Relaxed surfaces of Ta5NbC4 (C2/m)

Miller indices refer to the conventional cell with roughly a = 13.6 Å, b = 3.1 Å, c = 6.2 Å, beta = 103.8°. A slab's termination, or an adsorbate's site, needn't be the most stable one. Unless it was free, the lattice is the bulk crystal's, which may come from another functional.

A (100) slab (8 C, 2 Nb and 10 Ta atoms), relaxed in PBEsol:
20
Lattice="3.096 0 0 0 6.2123 0 0 0 25.8925" pbc="T T F"
C 0 6.086 7.32
Ta 1.548 1.36 7.57
Ta 1.548 4.594 7.551
C 1.548 4.518 9.635
C 1.548 1.429 9.676
Ta 0 2.98 9.692
Nb 0 6.08 9.684
Ta 1.548 1.387 11.847
Ta 1.548 4.577 11.837
C 0 6.079 11.863
Ta 0 2.963 14.045
C 1.548 4.484 14.029
Ta 0 5.986 14.055
Ta 1.548 1.37 16.2
C 0 2.921 16.216
Nb 1.548 4.483 16.209
C 0 6.045 16.257
Ta 0 2.99 18.322
Ta 0 5.968 18.341
C 1.548 4.477 18.573

A (11-2) slab (20 C, 5 Nb and 25 Ta atoms), relaxed in PBEsol:
50
Lattice="6.9554 0 0 2.8204 8.3053 0 0 0 23.7606" pbc="T T F"
C 6.919 0.08 7.323
C 1.401 4.116 7.35
C 4.2 5.516 7.397
C 6.941 6.968 7.406
Ta 4.878 0.642 7.593
Ta 7.655 2.113 7.63
Nb 9.039 6.212 7.576
Ta 4.822 7.531 7.608
Ta 3.468 3.558 7.662
Ta 6.304 4.902 7.666
C 4.828 0.683 9.688
Ta 2.731 1.35 9.733
C 7.595 2.096 9.683
Ta 5.519 2.746 9.718
Ta 8.347 4.151 9.714
Ta 4.166 5.534 9.692
C 9.062 6.209 9.677
Ta 6.963 6.918 9.67
C 4.867 7.598 9.701
Nb 9.738 8.302 9.727
Ta 4.845 0.715 11.822
Ta 4.877 7.608 11.832
C 2.745 1.362 11.888
Nb 7.612 2.07 11.88
C 5.525 2.778 11.873
Ta 3.424 3.425 11.939
C 8.282 4.17 11.865
Ta 6.213 4.838 11.929
Ta 9.023 6.223 11.88
C 9.763 8.275 11.895
Ta 2.751 1.394 14.043
Ta 5.538 2.79 14.027
Nb 8.307 4.143 14.033
Ta 9.698 8.294 14.046
C 7.63 2.044 14.078
C 3.441 3.457 14.072
C 6.223 4.847 14.059
Ta 4.127 5.527 14.091
C 8.983 6.236 14.084
Ta 6.924 6.912 14.068
Ta 4.801 0.582 16.099
Ta 7.569 2.027 16.13
Ta 4.786 7.544 16.094
Ta 3.391 3.498 16.168
Ta 6.268 4.914 16.153
Nb 9.006 6.233 16.185
C 6.868 0.024 16.411
C 8.305 4.06 16.437
C 4.149 5.477 16.355
C 6.89 6.929 16.363

A (001) slab (24 C, 6 Nb and 30 Ta atoms), relaxed in PBEsol:
60
Lattice="6.192 0 0 1.548 6.781 0 0 0 33.0006" pbc="T T F"
Ta 6.185 0.032 7.64
Ta 1.504 2.476 8.542
Ta 4.687 2.485 8.554
C 1.566 0.377 8.841
C 4.625 0.379 8.847
Ta 3.083 5.077 9.55
Ta 6.2 5.072 9.557
C 3.09 2.9 9.913
C 6.196 2.899 9.951
Nb 3.094 0.733 10.408
Nb 6.194 0.75 10.554
C 1.549 5.377 11.005
C 4.641 5.383 11.008
Ta 1.557 3.219 11.424
Ta 4.63 3.211 11.417
C 1.556 1.074 12.004
C 4.636 1.072 12.002
Ta 3.105 5.747 12.464
Ta 6.181 5.747 12.462
Ta 3.096 1.489 13.461
Ta 6.191 1.49 13.49
Ta 1.547 3.998 14.521
Ta 4.644 4.002 14.521
C 1.55 1.886 14.967
C 4.642 1.886 14.965
Ta 6.192 6.525 15.55
Ta 3.097 6.523 15.551
C 3.096 4.362 15.986
C 6.192 4.362 15.987
Nb 3.096 2.219 16.496
Nb 6.192 2.219 16.504
C 3.096 0.076 17.013
C 6.192 0.076 17.015
Ta 1.547 4.696 17.45
Ta 4.644 4.695 17.451
C 1.546 2.553 18.034
C 4.646 2.553 18.035
Ta 1.549 0.44 18.48
Ta 4.644 0.436 18.479
Ta 3.097 2.948 19.51
Ta 6.192 2.95 19.54
Ta 1.539 5.472 20.537
Ta 4.655 5.473 20.539
C 1.54 3.365 20.997
C 4.652 3.366 20.998
Ta 1.539 1.22 21.576
Ta 4.658 1.227 21.584
C 3.095 5.843 21.996
C 6.195 5.836 21.993
Nb 3.094 3.688 22.447
Nb 6.195 3.705 22.593
C 3.092 1.539 23.049
C 6.198 1.539 23.088
Ta 4.636 6.147 23.444
Ta 1.561 6.142 23.451
C 1.53 4.062 24.159
C 4.663 4.059 24.154
Ta 4.601 1.953 24.446
Ta 1.592 1.962 24.458
Ta 3.103 4.406 25.361

A (11-1) slab (32 C, 8 Nb and 40 Ta atoms), relaxed in PBEsol:
80
Lattice="6.9554 0 0 -2.6926 13.2113 0 0 0 25.9277" pbc="T T F"
Ta 0.055 0.129 7.677
C 0.714 1.954 8.058
C 2.907 8.598 8.104
Ta 4.89 7.944 8.219
Ta 2.782 1.271 8.303
C -1.282 9.806 8.518
Ta 5.594 2.561 8.621
C 3.515 3.22 8.556
Ta 0.845 9.133 8.605
Nb 1.404 3.816 8.944
Nb 3.544 10.444 8.905
C -0.69 4.551 9.01
C 1.455 11.133 8.973
Ta -0.628 11.675 9.293
Ta 4.143 5.067 9.363
C 2.086 5.836 9.435
C 4.24 12.466 9.496
Ta 0.066 6.368 9.744
Ta 2.149 13.003 9.732
Ta 2.839 7.759 10.145
Ta 0.71 1.215 10.267
Ta 3.483 2.512 10.747
Ta -1.34 9.126 10.72
C 1.412 3.156 10.93
C 3.554 9.76 10.879
Ta 1.46 10.431 11.132
Ta -0.691 3.823 11.155
C 4.181 4.477 11.388
C -0.635 11.084 11.36
Nb 2.096 5.127 11.629
Nb 4.243 11.768 11.569
C 0.008 5.798 11.806
C 2.14 12.406 11.799
Ta 4.871 6.412 12.072
Ta 0.045 13.008 12.08
C 2.773 7.123 12.238
C 0.646 0.514 12.289
Ta 5.528 1.122 12.527
Ta 0.71 7.733 12.498
Ta 3.513 9.063 12.939
Ta 1.375 2.457 12.989
Ta 4.177 3.788 13.43
Ta -0.64 10.399 13.401
C 4.242 11.006 13.639
C 2.114 4.398 13.69
Ta 2.15 11.724 13.847
Ta 0.017 5.108 13.856
C 4.879 5.723 14.122
C 0.055 12.326 14.129
Nb 2.791 6.394 14.299
Nb -2.048 12.963 14.359
C 0.706 7.044 14.54
C 5.522 0.437 14.567
Ta 3.428 1.09 14.796
Ta -1.377 7.698 14.772
C 1.334 1.76 15.049
C 3.475 8.365 14.998
Ta 6.227 2.394 15.207
Ta 1.404 9.008 15.181
Ta 4.178 10.305 15.661
Ta 2.048 3.762 15.783
Ta 4.822 5.152 16.184
Ta 0.046 11.729 16.196
C -2.045 12.266 16.431
C 2.801 5.684 16.493
Ta 0.745 6.453 16.565
Ta 2.823 13.057 16.635
C -1.377 6.969 16.918
C 3.432 0.388 16.955
Nb 1.343 1.076 17.022
Nb 3.483 7.705 16.984
Ta 4.043 2.387 17.322
Ta -0.707 8.959 17.306
C 6.17 1.714 17.409
C 1.372 8.301 17.372
Ta 2.106 10.25 17.625
Ta -0.003 3.576 17.709
C 1.981 2.922 17.823
C 4.174 9.567 17.869
Ta -2.123 11.392 18.251
